Relaxed surfaces of Mo5SiAs2 (I4/mcm)

Miller indices refer to the conventional cell with roughly a = 9.8 Å, c = 5.0 Å. A slab's termination, or an adsorbate's site, needn't be the most stable one. Unless it was free, the lattice is the bulk crystal's, which may come from another functional.

A (101) slab (8 As, 20 Mo and 4 Si atoms), relaxed in RPBE:
32
Lattice="7.3565 0 0 0.8857 7.303 0 0 0 22.9801" pbc="T T F"
As 3.922 5.627 7.708
As 5.798 0.796 7.785
Mo 1.665 4.328 7.842
Si 2.172 1.833 7.961
Mo 6.469 5.507 8.087
Mo 4.422 3.107 8.234
Mo 1.74 6.964 8.479
Mo 7.207 2.69 8.917
Mo 3.634 0.292 9.541
As 0.673 4.957 10.12
Mo 5.328 4.864 10.199
Mo 2.724 3.346 10.266
Si 1.352 1.165 10.385
Mo 6.284 0.129 10.481
As 4.973 2.26 10.793
Mo 2.722 5.994 11.23
Mo 7.292 2.879 11.75
As 5.04 6.613 12.187
Mo 2.844 1.44 12.499
Si 0.42 0.405 12.595
Mo 7.29 5.527 12.715
Mo 4.685 4.009 12.781
As 1.984 3.916 12.86
Mo 5.494 1.277 13.44
Mo 2.806 6.183 14.063
Mo 0.917 1.909 14.501
Mo 5.591 5.765 14.746
Mo 3.545 3.365 14.893
Si 7.842 7.039 15.019
Mo 0.992 4.544 15.138
As 3.33 0.774 15.195
As 6.091 3.245 15.272

A (101) slab with H added as an adsorbate (8 As, 1 H, 20 Mo and 4 Si atoms), relaxed in RPBE with the first 16 atoms held:
33
Lattice="7.3565 0 0 0.8857 7.303 0 0 0 22.9801" pbc="T T F"
As 5.798 0.796 6.535
As 3.922 5.627 6.458
Mo 1.665 4.328 6.592
Si 2.172 1.833 6.711
Mo 6.469 5.507 6.837
Mo 4.422 3.107 6.984
Mo 1.74 6.964 7.229
Mo 7.207 2.69 7.667
Mo 3.634 0.292 8.291
Mo 5.328 4.864 8.949
As 0.673 4.957 8.87
Mo 2.724 3.346 9.016
Si 1.352 1.165 9.135
Mo 6.284 0.129 9.231
As 4.973 2.26 9.543
Mo 2.722 5.994 9.98
Mo 7.29 2.882 10.521
As 5.034 6.626 10.911
Mo 2.829 1.449 11.261
Si 0.43 0.41 11.357
Mo 4.679 4.022 11.518
Mo 7.283 5.547 11.452
As 1.976 3.925 11.631
Mo 5.486 1.261 12.144
Mo 2.794 6.166 12.827
Mo 0.905 1.921 13.31
Mo 5.647 5.76 13.49
Mo 3.578 3.315 13.646
Si 7.855 7.086 13.782
As 3.37 0.73 13.917
Mo 0.93 4.593 13.91
As 6.072 3.233 13.992
H 1.853 3.128 14.679

A (101) slab with H added as an adsorbate (8 As, 1 H, 20 Mo and 4 Si atoms), relaxed in RPBE with the first 16 atoms held:
33
Lattice="7.3565 0 0 0.8857 7.303 0 0 0 22.9801" pbc="T T F"
As 5.798 0.796 6.535
As 3.922 5.627 6.458
Mo 1.665 4.328 6.592
Si 2.172 1.833 6.711
Mo 6.469 5.507 6.837
Mo 4.422 3.107 6.984
Mo 1.74 6.964 7.229
Mo 7.207 2.69 7.667
Mo 3.634 0.292 8.291
Mo 5.328 4.864 8.949
As 0.673 4.957 8.87
Mo 2.724 3.346 9.016
Si 1.352 1.165 9.135
Mo 6.284 0.129 9.231
As 4.973 2.26 9.543
Mo 2.722 5.994 9.98
Mo 7.294 2.873 10.501
As 5.026 6.636 10.93
Si 0.405 0.4 11.336
Mo 2.836 1.455 11.25
Mo 7.266 5.553 11.419
Mo 4.703 4.013 11.53
As 1.964 3.925 11.643
Mo 5.495 1.318 12.238
Mo 2.82 6.2 12.754
Mo 0.867 1.899 13.241
Mo 5.594 5.747 13.463
Mo 3.5 3.338 13.674
Si 7.856 6.973 13.74
As 3.327 0.759 13.935
As 6.055 3.251 14.047
Mo 0.982 4.469 13.968
H 2.559 4.436 14.943

A (101) slab with N added as an adsorbate (8 As, 20 Mo, 1 N and 4 Si atoms), relaxed in RPBE with the first 16 atoms held:
33
Lattice="7.3565 0 0 0.8857 7.303 0 0 0 22.9801" pbc="T T F"
As 5.798 0.796 6.535
As 3.922 5.627 6.458
Mo 1.665 4.328 6.592
Si 2.172 1.833 6.711
Mo 6.469 5.507 6.837
Mo 4.422 3.107 6.984
Mo 1.74 6.964 7.229
Mo 7.207 2.69 7.667
Mo 3.634 0.292 8.291
Mo 5.328 4.864 8.949
As 0.673 4.957 8.87
Mo 2.724 3.346 9.016
Si 1.352 1.165 9.135
Mo 6.284 0.129 9.231
As 4.973 2.26 9.543
Mo 2.722 5.994 9.98
Mo 7.303 2.875 10.516
As 5.029 6.63 10.904
Si 0.426 0.391 11.34
Mo 2.823 1.441 11.265
Mo 4.699 4.002 11.541
Mo 7.267 5.553 11.469
As 1.987 3.926 11.618
Mo 5.499 1.289 12.141
Mo 2.806 6.19 12.882
Mo 0.911 1.893 13.269
Mo 5.648 5.736 13.451
Mo 3.525 3.344 13.733
Si 7.804 7.047 13.741
As 3.368 0.769 13.903
Mo 0.945 4.505 13.934
As 6.07 3.195 13.998
N 2.769 4.93 14.569

A (101) slab with N added as an adsorbate (8 As, 20 Mo, 1 N and 4 Si atoms), relaxed in RPBE with the first 16 atoms held:
33
Lattice="7.3565 0 0 0.8857 7.303 0 0 0 22.9801" pbc="T T F"
As 5.798 0.796 6.535
As 3.922 5.627 6.458
Mo 1.665 4.328 6.592
Si 2.172 1.833 6.711
Mo 6.469 5.507 6.837
Mo 4.422 3.107 6.984
Mo 1.74 6.964 7.229
Mo 7.207 2.69 7.667
Mo 3.634 0.292 8.291
Mo 5.328 4.864 8.949
As 0.673 4.957 8.87
Mo 2.724 3.346 9.016
Si 1.352 1.165 9.135
Mo 6.284 0.129 9.231
As 4.973 2.26 9.543
Mo 2.722 5.994 9.98
Mo 7.298 2.883 10.512
As 5.044 6.574 10.934
Mo 2.905 1.436 11.221
Si 0.457 0.429 11.355
Mo 4.696 4.02 11.522
Mo 7.333 5.55 11.513
As 1.999 3.915 11.635
Mo 5.502 1.191 12.153
Mo 2.794 6.196 12.835
Mo 1.005 1.957 13.266
Mo 3.575 3.376 13.648
Mo 5.696 5.844 13.562
As 6.131 3.212 13.795
Si 7.943 7.282 13.927
As 3.354 0.795 13.952
Mo 0.986 4.72 13.973
N 7.197 6.044 14.954

A (001) slab (16 As, 40 Mo and 8 Si atoms), relaxed in RPBE with the first 28 atoms held:
64
Lattice="9.7574 0 0 0 9.7574 0 0 0 24.7901" pbc="T T F"
Mo 2.159 0.697 11.119
As 6.53 1.651 11.119
Mo 9.06 2.159 11.119
Mo 4.181 2.72 11.119
As 1.651 3.228 11.119
Mo 7.038 4.181 11.119
Mo 2.72 5.576 11.119
As 8.106 6.53 11.119
Mo 5.576 7.038 11.119
Mo 0.697 7.598 11.119
As 3.228 8.106 11.119
Mo 7.598 9.06 11.119
Si 0 0 12.395
Mo 4.879 0 12.395
Mo 0 4.879 12.395
Si 4.879 4.879 12.395
Mo 7.598 0.697 13.671
As 3.228 1.651 13.671
Mo 0.697 2.159 13.671
Mo 5.576 2.72 13.671
As 8.106 3.228 13.671
Mo 2.72 4.181 13.671
Mo 7.038 5.576 13.671
As 1.651 6.53 13.671
Mo 4.181 7.038 13.671
Mo 9.06 7.598 13.671
As 6.53 8.106 13.671
Mo 2.159 9.06 13.671
Si 0 0 7.45
Mo 0 4.879 7.494
As 7.945 3.091 7.631
As 1.813 6.667 7.631
As 3.272 1.726 8.549
As 6.486 8.031 8.549
Mo 7.631 0.719 8.75
Mo 0.616 2.184 8.728
Mo 9.141 7.574 8.728
Mo 2.126 9.039 8.75
Mo 5.728 2.694 8.842
Mo 2.564 4.355 8.781
Mo 7.193 5.402 8.781
Mo 4.029 7.063 8.842
Mo 4.879 0 9.721
Si 4.879 4.879 9.719
Mo 0 4.879 9.802
Si 0 0 9.897
Si 4.879 4.879 14.893
Mo 4.879 0 14.988
Si 0 0 15.071
Mo 0 4.879 15.069
Mo 8.908 2.185 15.948
Mo 0.849 7.573 15.948
Mo 2.315 0.523 16.009
Mo 7.005 4.16 16.04
Mo 2.753 5.597 16.04
Mo 7.443 9.234 16.009
Mo 4.263 2.695 16.062
Mo 5.495 7.062 16.062
As 1.607 3.153 16.241
As 8.15 6.605 16.241
As 6.692 1.788 17.159
As 3.066 7.97 17.159
Mo 4.879 0 17.296
Si 4.879 4.879 17.34

A (001) slab with H added as an adsorbate (16 As, 1 H, 40 Mo and 8 Si atoms), relaxed in RPBE with the first 34 atoms held:
65
Lattice="9.7574 0 0 0 9.7574 0 0 0 24.7901" pbc="T T F"
Si 0 0 6.2
Mo 0 4.879 6.244
As 7.945 3.091 6.381
As 1.813 6.667 6.381
As 3.272 1.726 7.299
As 6.486 8.031 7.299
Mo 7.631 0.719 7.5
Mo 0.616 2.184 7.478
Mo 2.564 4.355 7.531
Mo 7.193 5.402 7.531
Mo 9.141 7.574 7.478
Mo 2.126 9.039 7.5
Mo 5.728 2.694 7.592
Mo 4.029 7.063 7.592
Mo 4.879 0 8.471
Si 4.879 4.879 8.469
Si 0 0 8.647
Mo 0 4.879 8.552
Mo 2.159 0.697 9.869
As 6.53 1.651 9.869
Mo 9.06 2.159 9.869
Mo 4.181 2.72 9.869
As 1.651 3.228 9.869
Mo 7.038 4.181 9.869
Mo 2.72 5.576 9.869
As 8.106 6.53 9.869
Mo 5.576 7.038 9.869
Mo 0.697 7.598 9.869
As 3.228 8.106 9.869
Mo 7.598 9.06 9.869
Si 0 0 11.145
Mo 4.879 0 11.145
Mo 0 4.879 11.145
Si 4.879 4.879 11.145
Mo 7.581 0.782 12.353
Mo 0.806 2.147 12.383
Mo 5.582 2.678 12.439
As 8.127 3.258 12.426
Mo 2.718 4.12 12.425
Mo 7.045 5.628 12.423
As 1.629 6.498 12.416
Mo 4.167 7.065 12.425
Mo 8.947 7.613 12.381
As 6.498 8.16 12.437
Mo 2.179 8.97 12.353
As 3.253 1.59 12.454
Si 4.886 4.873 13.641
Si 0.022 0.001 13.775
Mo 9.743 4.9 13.8
Mo 4.882 9.745 13.755
Mo 8.928 2.174 14.656
Mo 0.828 7.568 14.651
Mo 7.486 9.216 14.737
Mo 2.3 0.6 14.759
Mo 7.017 4.18 14.777
Mo 2.763 5.595 14.767
Mo 5.489 7.052 14.845
Mo 4.241 2.704 14.86
As 1.587 3.198 14.95
As 8.14 6.619 14.986
As 3.065 7.986 15.817
As 6.732 1.767 15.86
Si 4.882 4.877 16.092
Mo 4.934 9.718 16.056
H 3.564 1.341 16.17

A (001) slab with H added as an adsorbate (16 As, 1 H, 40 Mo and 8 Si atoms), relaxed in RPBE with the first 34 atoms held:
65
Lattice="9.7574 0 0 0 9.7574 0 0 0 24.7901" pbc="T T F"
Si 0 0 6.2
Mo 0 4.879 6.244
As 7.945 3.091 6.381
As 1.813 6.667 6.381
As 3.272 1.726 7.299
As 6.486 8.031 7.299
Mo 7.631 0.719 7.5
Mo 0.616 2.184 7.478
Mo 2.564 4.355 7.531
Mo 7.193 5.402 7.531
Mo 9.141 7.574 7.478
Mo 2.126 9.039 7.5
Mo 5.728 2.694 7.592
Mo 4.029 7.063 7.592
Mo 4.879 0 8.471
Si 4.879 4.879 8.469
Si 0 0 8.647
Mo 0 4.879 8.552
Mo 2.159 0.697 9.869
As 6.53 1.651 9.869
Mo 9.06 2.159 9.869
Mo 4.181 2.72 9.869
As 1.651 3.228 9.869
Mo 7.038 4.181 9.869
Mo 2.72 5.576 9.869
As 8.106 6.53 9.869
Mo 5.576 7.038 9.869
Mo 0.697 7.598 9.869
As 3.228 8.106 9.869
Mo 7.598 9.06 9.869
Si 0 0 11.145
Mo 4.879 0 11.145
Mo 0 4.879 11.145
Si 4.879 4.879 11.145
Mo 7.573 0.792 12.367
As 3.258 1.603 12.428
Mo 0.805 2.143 12.387
Mo 5.602 2.677 12.411
Mo 2.711 4.144 12.408
Mo 7.047 5.613 12.408
Mo 4.156 7.081 12.411
Mo 8.953 7.614 12.387
As 6.499 8.155 12.428
Mo 2.184 8.965 12.367
As 8.138 3.269 12.464
As 1.619 6.488 12.464
Si 4.879 4.879 13.618
Si 0 0 13.783
Mo 4.879 0 13.754
Mo 0 4.879 13.841
Mo 2.313 0.534 14.722
Mo 8.919 2.173 14.672
Mo 0.839 7.584 14.672
Mo 7.444 9.223 14.722
Mo 4.293 2.752 14.827
Mo 6.926 4.189 14.811
Mo 2.831 5.569 14.811
Mo 5.464 7.006 14.827
As 1.628 3.15 14.98
As 8.129 6.608 14.98
As 6.686 1.793 15.863
As 3.072 7.964 15.863
Mo 4.879 0 16.059
Si 4.879 4.879 16.288
H 4.879 4.879 17.802

A (001) slab with N added as an adsorbate (16 As, 40 Mo, 1 N and 8 Si atoms), relaxed in RPBE with the first 34 atoms held:
65
Lattice="9.7574 0 0 0 9.7574 0 0 0 24.7901" pbc="T T F"
Si 0 0 6.2
Mo 0 4.879 6.244
As 7.945 3.091 6.381
As 1.813 6.667 6.381
As 3.272 1.726 7.299
As 6.486 8.031 7.299
Mo 7.631 0.719 7.5
Mo 0.616 2.184 7.478
Mo 2.564 4.355 7.531
Mo 7.193 5.402 7.531
Mo 9.141 7.574 7.478
Mo 2.126 9.039 7.5
Mo 5.728 2.694 7.592
Mo 4.029 7.063 7.592
Mo 4.879 0 8.471
Si 4.879 4.879 8.469
Si 0 0 8.647
Mo 0 4.879 8.552
Mo 2.159 0.697 9.869
As 6.53 1.651 9.869
Mo 9.06 2.159 9.869
Mo 4.181 2.72 9.869
As 1.651 3.228 9.869
Mo 7.038 4.181 9.869
Mo 2.72 5.576 9.869
As 8.106 6.53 9.869
Mo 5.576 7.038 9.869
Mo 0.697 7.598 9.869
As 3.228 8.106 9.869
Mo 7.598 9.06 9.869
Si 0 0 11.145
Mo 4.879 0 11.145
Mo 0 4.879 11.145
Si 4.879 4.879 11.145
Mo 8.963 7.603 12.306
Mo 7.586 0.771 12.351
Mo 0.803 2.166 12.383
Mo 5.579 2.665 12.387
As 8.135 3.254 12.447
Mo 7.059 5.608 12.357
As 1.615 6.472 12.379
Mo 4.155 7.052 12.415
Mo 2.165 8.953 12.381
As 3.249 1.582 12.479
Mo 2.737 4.109 12.462
As 6.51 8.144 12.529
Si 4.958 4.852 13.631
Si 9.752 0.008 13.782
Mo 4.929 0.059 13.775
Mo 9.602 5.062 13.862
Mo 0.533 7.467 14.601
Mo 8.919 2.164 14.661
Mo 2.81 5.496 14.704
Mo 2.27 0.78 14.817
Mo 7.078 4.244 14.797
Mo 5.534 7.034 14.836
Mo 7.524 9.129 14.785
As 1.476 3.293 14.912
Mo 4.246 2.733 15.015
As 3.114 8.033 15.087
As 8.084 6.595 15.557
As 6.777 1.715 15.854
Mo 4.825 0.034 16.116
Si 4.888 4.919 16.105
N 3.455 1.404 16.292

A (001) slab with N added as an adsorbate (16 As, 40 Mo, 1 N and 8 Si atoms), relaxed in RPBE with the first 34 atoms held:
65
Lattice="9.7574 0 0 0 9.7574 0 0 0 24.7901" pbc="T T F"
Si 0 0 6.2
Mo 0 4.879 6.244
As 7.945 3.091 6.381
As 1.813 6.667 6.381
As 3.272 1.726 7.299
As 6.486 8.031 7.299
Mo 7.631 0.719 7.5
Mo 0.616 2.184 7.478
Mo 2.564 4.355 7.531
Mo 7.193 5.402 7.531
Mo 9.141 7.574 7.478
Mo 2.126 9.039 7.5
Mo 5.728 2.694 7.592
Mo 4.029 7.063 7.592
Mo 4.879 0 8.471
Si 4.879 4.879 8.469
Si 0 0 8.647
Mo 0 4.879 8.552
Mo 2.159 0.697 9.869
As 6.53 1.651 9.869
Mo 9.06 2.159 9.869
Mo 4.181 2.72 9.869
As 1.651 3.228 9.869
Mo 7.038 4.181 9.869
Mo 2.72 5.576 9.869
As 8.106 6.53 9.869
Mo 5.576 7.038 9.869
Mo 0.697 7.598 9.869
As 3.228 8.106 9.869
Mo 7.598 9.06 9.869
Si 0 0 11.145
Mo 4.879 0 11.145
Mo 0 4.879 11.145
Si 4.879 4.879 11.145
Mo 7.579 0.823 12.378
As 3.256 1.637 12.365
Mo 0.787 2.131 12.401
Mo 7.036 5.621 12.433
Mo 8.968 7.627 12.407
As 6.497 8.163 12.389
Mo 2.198 8.946 12.369
Mo 5.634 2.69 12.451
As 8.163 3.289 12.452
Mo 2.709 4.213 12.475
As 1.569 6.485 12.499
Mo 4.131 7.054 12.454
Si 4.909 4.852 13.636
Mo 4.88 0.013 13.723
Si 9.747 9.754 13.745
Mo 9.738 4.864 14.041
Mo 2.31 0.414 14.676
Mo 8.835 2.115 14.698
Mo 7.434 9.266 14.727
Mo 4.253 2.664 14.797
Mo 7.012 4.104 14.82
Mo 5.356 7.055 14.824
Mo 0.743 7.535 14.762
As 1.593 2.937 14.927
Mo 2.747 5.461 14.931
As 7.954 6.629 14.921
N 0.935 5.748 15.603
As 3.036 7.983 15.947
As 6.659 1.767 15.967
Mo 4.907 9.69 16.039
Si 4.899 4.8 16.115

A (001) slab (16 As, 40 Mo and 8 Si atoms), relaxed in RPBE with the first 34 atoms held:
64
Lattice="9.7574 0 0 0 9.7574 0 0 0 24.7901" pbc="T T F"
Si 0 0 6.2
Mo 0 4.879 6.244
As 7.945 3.091 6.381
As 1.813 6.667 6.381
As 3.272 1.726 7.299
As 6.486 8.031 7.299
Mo 7.631 0.719 7.5
Mo 0.616 2.184 7.478
Mo 2.564 4.355 7.531
Mo 7.193 5.402 7.531
Mo 9.141 7.574 7.478
Mo 2.126 9.039 7.5
Mo 5.728 2.694 7.592
Mo 4.029 7.063 7.592
Mo 4.879 0 8.471
Si 4.879 4.879 8.469
Si 0 0 8.647
Mo 0 4.879 8.552
Mo 2.159 0.697 9.869
As 6.53 1.651 9.869
Mo 9.06 2.159 9.869
Mo 4.181 2.72 9.869
As 1.651 3.228 9.869
Mo 7.038 4.181 9.869
Mo 2.72 5.576 9.869
As 8.106 6.53 9.869
Mo 5.576 7.038 9.869
Mo 0.697 7.598 9.869
As 3.228 8.106 9.869
Mo 7.598 9.06 9.869
Si 0 0 11.145
Mo 4.879 0 11.145
Mo 0 4.879 11.145
Si 4.879 4.879 11.145
Mo 7.573 0.794 12.363
As 3.256 1.605 12.409
Mo 0.805 2.143 12.382
Mo 5.601 2.681 12.438
As 8.14 3.264 12.439
Mo 2.711 4.142 12.421
Mo 7.046 5.619 12.419
As 1.617 6.496 12.438
Mo 4.158 7.072 12.44
Mo 8.947 7.614 12.382
As 6.498 8.157 12.418
Mo 2.188 8.967 12.365
Si 4.881 4.874 13.638
Mo 4.878 0.003 13.745
Mo 9.755 4.882 13.826
Si -0.001 9.756 13.771
Mo 2.304 0.536 14.717
Mo 8.918 2.169 14.668
Mo 0.831 7.582 14.664
Mo 7.448 9.224 14.723
Mo 4.266 2.689 14.818
Mo 7.005 4.174 14.786
Mo 2.759 5.585 14.785
Mo 5.474 7.062 14.827
As 1.612 3.144 14.97
As 8.135 6.617 14.975
As 6.703 1.778 15.874
As 3.046 7.983 15.871
Mo 4.886 9.749 16.049
Si 4.88 4.868 16.088

A (211) slab with H added as an adsorbate (12 As, 1 H, 30 Mo and 6 Si atoms), relaxed in RPBE with the first 26 atoms held:
49
Lattice="7.3565 0 0 -2.657 9.959 0 0 0 24.0114" pbc="T T F"
Si -0.211 5.718 6.365
Mo 4.722 6.52 6.525
Mo 5.484 3.841 6.599
Mo 0.075 8.209 6.634
As 2.014 0.846 6.684
As 2.592 7.812 6.71
Mo 4.595 0.302 6.914
As 3.054 4.684 7.064
Mo 4.616 9.324 7.473
As 6.548 1.812 7.62
Mo 0.819 3.866 7.722
Mo 3.794 2.346 8.142
Si -1.357 7.343 8.396
Mo 1.06 6.47 8.659
Mo 5.402 4.88 8.82
Mo 0.098 9.53 8.931
Mo 3.505 7.063 9.228
Mo 5.44 0.249 9.532
Mo 0.949 1.633 9.486
Mo 2.83 4.152 9.882
Si -2.272 9.069 9.954
As 0.199 4.312 10.19
As 3.188 1.651 10.748
Mo 5.438 2.839 10.723
Mo -0.739 7.12 10.789
As 1.511 8.308 10.763
As 4.488 5.684 11.336
Si 6.972 0.895 11.556
Mo 1.856 5.811 11.626
Mo -0.745 9.713 11.983
Mo 3.76 8.353 12.062
Mo 1.183 2.891 12.298
Mo 4.607 0.429 12.593
Mo -0.735 5.074 12.706
Mo 3.643 3.534 12.824
Si 6.034 2.623 13.111
Mo 0.88 7.611 13.347
Mo 3.871 6.126 13.82
As -1.797 8.161 13.915
Mo 0.137 0.657 14.038
As 1.623 5.248 14.384
Mo 0.172 9.673 14.616
As 2.182 2.172 14.738
As 2.741 8.975 14.768
Mo 4.702 1.719 14.936
Mo -0.778 6.1 14.917
Mo -0.041 3.375 15.019
Si 4.891 4.236 15.13
H 6.549 1.768 15.733

A (211) slab with H added as an adsorbate (12 As, 1 H, 30 Mo and 6 Si atoms), relaxed in RPBE with the first 26 atoms held:
49
Lattice="7.3565 0 0 -2.657 9.959 0 0 0 24.0114" pbc="T T F"
Si -0.211 5.718 6.365
Mo 4.722 6.52 6.525
Mo 5.484 3.841 6.599
Mo 0.075 8.209 6.634
As 2.014 0.846 6.684
As 2.592 7.812 6.71
Mo 4.595 0.302 6.914
As 3.054 4.684 7.064
Mo 4.616 9.324 7.473
As 6.548 1.812 7.62
Mo 0.819 3.866 7.722
Mo 3.794 2.346 8.142
Si -1.357 7.343 8.396
Mo 1.06 6.47 8.659
Mo 5.402 4.88 8.82
Mo 0.098 9.53 8.931
Mo 3.505 7.063 9.228
Mo 5.44 0.249 9.532
Mo 0.949 1.633 9.486
Mo 2.83 4.152 9.882
Si -2.272 9.069 9.954
As 0.199 4.312 10.19
As 3.188 1.651 10.748
Mo 5.438 2.839 10.723
Mo -0.739 7.12 10.789
As 1.511 8.308 10.763
As 4.482 5.687 11.341
Si 6.976 0.896 11.556
Mo 1.868 5.835 11.59
Mo -0.735 9.717 11.985
Mo 3.756 8.352 12.054
Mo 1.185 2.908 12.318
Mo 4.602 0.447 12.579
Mo -0.772 5.04 12.67
Mo 3.659 3.492 12.799
Si 6.066 2.606 13.154
Mo 0.846 7.606 13.381
Mo 3.918 6.141 13.823
As -1.774 8.129 13.905
Mo 0.138 0.655 14.036
As 1.664 5.182 14.186
Mo 0.146 9.681 14.636
As 2.121 2.16 14.846
As 2.745 8.998 14.751
Mo 4.632 1.675 14.891
Mo -0.749 6.045 14.981
Mo -0.007 3.505 15.058
Si 4.862 4.189 15.054
H -0.124 4.869 16.371

A (211) slab with N added as an adsorbate (12 As, 30 Mo, 1 N and 6 Si atoms), relaxed in RPBE with the first 26 atoms held:
49
Lattice="7.3565 0 0 -2.657 9.959 0 0 0 24.0114" pbc="T T F"
Si -0.211 5.718 6.365
Mo 4.722 6.52 6.525
Mo 5.484 3.841 6.599
Mo 0.075 8.209 6.634
As 2.014 0.846 6.684
As 2.592 7.812 6.71
Mo 4.595 0.302 6.914
As 3.054 4.684 7.064
Mo 4.616 9.324 7.473
As 6.548 1.812 7.62
Mo 0.819 3.866 7.722
Mo 3.794 2.346 8.142
Si -1.357 7.343 8.396
Mo 1.06 6.47 8.659
Mo 5.402 4.88 8.82
Mo 0.098 9.53 8.931
Mo 3.505 7.063 9.228
Mo 5.44 0.249 9.532
Mo 0.949 1.633 9.486
Mo 2.83 4.152 9.882
Si -2.272 9.069 9.954
As 0.199 4.312 10.19
As 3.188 1.651 10.748
Mo 5.438 2.839 10.723
Mo -0.739 7.12 10.789
As 1.511 8.308 10.763
As 4.469 5.715 11.341
Si 6.962 0.905 11.569
Mo 1.85 5.81 11.609
Mo -0.758 9.7 11.969
Mo 3.748 8.392 12.075
Mo 1.143 2.902 12.313
Mo 4.577 0.424 12.661
Mo -0.765 5.079 12.702
Mo 3.637 3.562 12.809
Si 6.003 2.642 13.106
Mo 0.873 7.563 13.301
Mo 3.834 6.225 13.819
As -1.756 8.215 13.922
Mo -0.027 0.636 14.119
As 1.642 5.187 14.357
Mo 0.283 9.659 14.625
As 2.244 2.12 14.668
As 2.775 8.766 14.77
Mo -0.714 6.14 14.895
Si 4.934 4.302 14.988
Mo 4.881 1.751 15.055
Mo -0.016 3.303 15.071
N 6.682 1.634 15.87

A (211) slab with N added as an adsorbate (12 As, 30 Mo, 1 N and 6 Si atoms), relaxed in RPBE with the first 26 atoms held:
49
Lattice="7.3565 0 0 -2.657 9.959 0 0 0 24.0114" pbc="T T F"
Si -0.211 5.718 6.365
Mo 4.722 6.52 6.525
Mo 5.484 3.841 6.599
Mo 0.075 8.209 6.634
As 2.014 0.846 6.684
As 2.592 7.812 6.71
Mo 4.595 0.302 6.914
As 3.054 4.684 7.064
Mo 4.616 9.324 7.473
As 6.548 1.812 7.62
Mo 0.819 3.866 7.722
Mo 3.794 2.346 8.142
Si -1.357 7.343 8.396
Mo 1.06 6.47 8.659
Mo 5.402 4.88 8.82
Mo 0.098 9.53 8.931
Mo 3.505 7.063 9.228
Mo 5.44 0.249 9.532
Mo 0.949 1.633 9.486
Mo 2.83 4.152 9.882
Si -2.272 9.069 9.954
As 0.199 4.312 10.19
As 3.188 1.651 10.748
Mo 5.438 2.839 10.723
Mo -0.739 7.12 10.789
As 1.511 8.308 10.763
As 4.518 5.65 11.338
Si 6.968 0.894 11.565
Mo 1.892 5.814 11.608
Mo 3.752 8.328 12.034
Mo -0.736 9.731 11.974
Mo 1.188 2.907 12.279
Mo 4.589 0.437 12.557
Mo -0.688 5.077 12.723
Mo 3.627 3.485 12.838
Si 6.027 2.609 13.141
Mo 0.933 7.638 13.339
Mo 3.933 6.009 13.836
As -1.804 8.123 13.824
Mo 0.082 0.632 14.043
As 1.59 5.225 14.284
Mo 0.117 9.609 14.616
As 2.108 2.108 14.793
As 2.712 9.105 14.808
Mo 4.609 1.707 14.921
Mo -0.024 3.381 15.031
Mo -0.874 6.102 15.027
Si 4.685 4.186 15.417
N -1.075 4.574 16.238

A (211) slab (12 As, 30 Mo and 6 Si atoms), relaxed in RPBE with the first 26 atoms held:
48
Lattice="7.3565 0 0 -2.657 9.959 0 0 0 24.0114" pbc="T T F"
Si -0.211 5.718 6.365
Mo 4.722 6.52 6.525
Mo 5.484 3.841 6.599
Mo 0.075 8.209 6.634
As 2.014 0.846 6.684
As 2.592 7.812 6.71
Mo 4.595 0.302 6.914
As 3.054 4.684 7.064
Mo 4.616 9.324 7.473
As 6.548 1.812 7.62
Mo 0.819 3.866 7.722
Mo 3.794 2.346 8.142
Si -1.357 7.343 8.396
Mo 1.06 6.47 8.659
Mo 5.402 4.88 8.82
Mo 0.098 9.53 8.931
Mo 3.505 7.063 9.228
Mo 5.44 0.249 9.532
Mo 0.949 1.633 9.486
Mo 2.83 4.152 9.882
Si -2.272 9.069 9.954
As 0.199 4.312 10.19
As 3.188 1.651 10.748
Mo 5.438 2.839 10.723
Mo -0.739 7.12 10.789
As 1.511 8.308 10.763
As 4.498 5.65 11.322
Si 6.973 0.891 11.557
Mo 1.868 5.808 11.628
Mo 3.753 8.328 12.028
Mo -0.74 9.712 11.981
Mo 1.196 2.897 12.285
Mo 4.602 0.43 12.582
Mo -0.708 5.079 12.688
Mo 3.639 3.491 12.852
Si 6.058 2.617 13.115
Mo 0.906 7.613 13.368
Mo 3.881 6.096 13.791
As -1.845 8.146 13.894
Mo 0.089 0.635 14.038
As 1.648 5.27 14.44
Mo 0.107 9.655 14.598
As 2.11 2.145 14.808
As 2.69 9.105 14.824
Mo 4.626 1.743 14.876
Mo -0.782 6.114 14.912
Mo -0.021 3.438 14.986
Si 4.91 4.238 15.146
